Relaxed surfaces of TaNb (Pm-3m)

Miller indices refer to the conventional cell with roughly a = 3.3 Å. A slab's termination, or an adsorbate's site, needn't be the most stable one. Unless it was free, the lattice is the bulk crystal's, which may come from another functional.

A (110) slab (4 Nb and 4 Ta atoms), relaxed in RPBE:
8
Lattice="3.3346 0 0 0 4.7159 0 0 0 21.9738" pbc="T T F"
Nb 1.667 2.358 7.532
Ta 0 0 7.6
Nb 1.667 0 9.811
Ta 0 2.358 9.8
Ta 0 0 12.174
Nb 1.667 2.358 12.163
Nb 1.667 0 14.442
Ta 0 2.358 14.374

A (110) slab with H added as an adsorbate (1 H, 16 Nb and 16 Ta atoms), relaxed in RPBE with the first 16 atoms held:
33
Lattice="6.6692 4.7159 0 -6.6692 4.7159 0 0 0 21.9738" pbc="T T F"
Ta 0 0 6.35
Nb -1.667 2.358 6.282
Nb 1.667 2.358 6.282
Ta -3.335 4.716 6.35
Ta 0 4.716 6.35
Ta 3.335 4.716 6.35
Nb -1.667 7.074 6.282
Nb 1.667 7.074 6.282
Ta -3.335 2.358 8.55
Ta 0 2.358 8.55
Ta 3.335 2.358 8.55
Nb -5.002 4.716 8.561
Nb -1.667 4.716 8.561
Nb 1.667 4.716 8.561
Nb 5.002 4.716 8.561
Ta 0 7.074 8.55
Nb -1.663 2.356 10.907
Nb 1.663 2.356 10.907
Ta -3.335 4.718 10.926
Ta 0 4.726 10.936
Ta 3.335 4.718 10.926
Nb -1.673 7.072 10.915
Nb 1.673 7.072 10.915
Ta 0 9.427 10.928
Ta 0 2.333 13.126
Ta -3.35 7.061 13.114
Ta 0 7.114 13.114
Ta 3.35 7.061 13.114
Nb -4.979 4.709 13.209
Nb -1.65 4.743 13.24
Nb 1.65 4.743 13.24
Nb 4.979 4.709 13.209
H 0 3.998 14.252

A (110) slab with H added as an adsorbate (1 H, 16 Nb and 16 Ta atoms), relaxed in RPBE with the first 16 atoms held:
33
Lattice="6.6692 4.7159 0 -6.6692 4.7159 0 0 0 21.9738" pbc="T T F"
Ta 0 0 6.35
Nb -1.667 2.358 6.282
Nb 1.667 2.358 6.282
Ta -3.335 4.716 6.35
Ta 0 4.716 6.35
Ta 3.335 4.716 6.35
Nb -1.667 7.074 6.282
Nb 1.667 7.074 6.282
Ta -3.335 2.358 8.55
Ta 0 2.358 8.55
Ta 3.335 2.358 8.55
Nb -5.002 4.716 8.561
Nb -1.667 4.716 8.561
Nb 1.667 4.716 8.561
Nb 5.002 4.716 8.561
Ta 0 7.074 8.55
Nb -1.667 2.368 10.93
Nb 1.666 2.357 10.907
Ta -3.341 4.713 10.933
Ta 0.007 4.713 10.933
Ta 3.338 4.714 10.923
Ta 6.666 4.714 10.923
Nb -1.667 7.069 10.91
Nb 1.669 7.073 10.907
Ta 3.299 2.345 13.126
Ta 0.036 7.061 13.126
Ta -3.305 2.388 13.167
Ta -0.03 2.388 13.167
Nb -5.013 4.7 13.202
Nb 1.678 4.7 13.202
Nb 5.002 4.68 13.188
Nb -1.667 4.777 13.191
H -1.667 1.721 14.247

A (110) slab with H added as an adsorbate (1 H, 16 Nb and 16 Ta atoms), relaxed in RPBE with the first 16 atoms held:
33
Lattice="6.6692 4.7159 0 -6.6692 4.7159 0 0 0 21.9738" pbc="T T F"
Ta 0 0 6.35
Nb -1.667 2.358 6.282
Nb 1.667 2.358 6.282
Ta -3.335 4.716 6.35
Ta 0 4.716 6.35
Ta 3.335 4.716 6.35
Nb -1.667 7.074 6.282
Nb 1.667 7.074 6.282
Ta -3.335 2.358 8.55
Ta 0 2.358 8.55
Ta 3.335 2.358 8.55
Nb -5.002 4.716 8.561
Nb -1.667 4.716 8.561
Nb 1.667 4.716 8.561
Nb 5.002 4.716 8.561
Ta 0 7.074 8.55
Nb -1.671 2.363 10.916
Nb 1.671 2.353 10.916
Ta -3.335 4.716 10.934
Ta 0.021 4.716 10.916
Ta 3.335 4.716 10.932
Ta 6.648 4.716 10.916
Nb -1.671 7.069 10.916
Nb 1.671 7.079 10.916
Ta -3.335 2.376 13.135
Ta 0 2.358 13.111
Ta -3.335 7.056 13.135
Ta 0 7.074 13.111
Nb -5.022 4.716 13.234
Nb -1.647 4.716 13.234
Nb 1.672 4.716 13.207
Nb 4.997 4.716 13.207
H -3.335 4.716 14.316
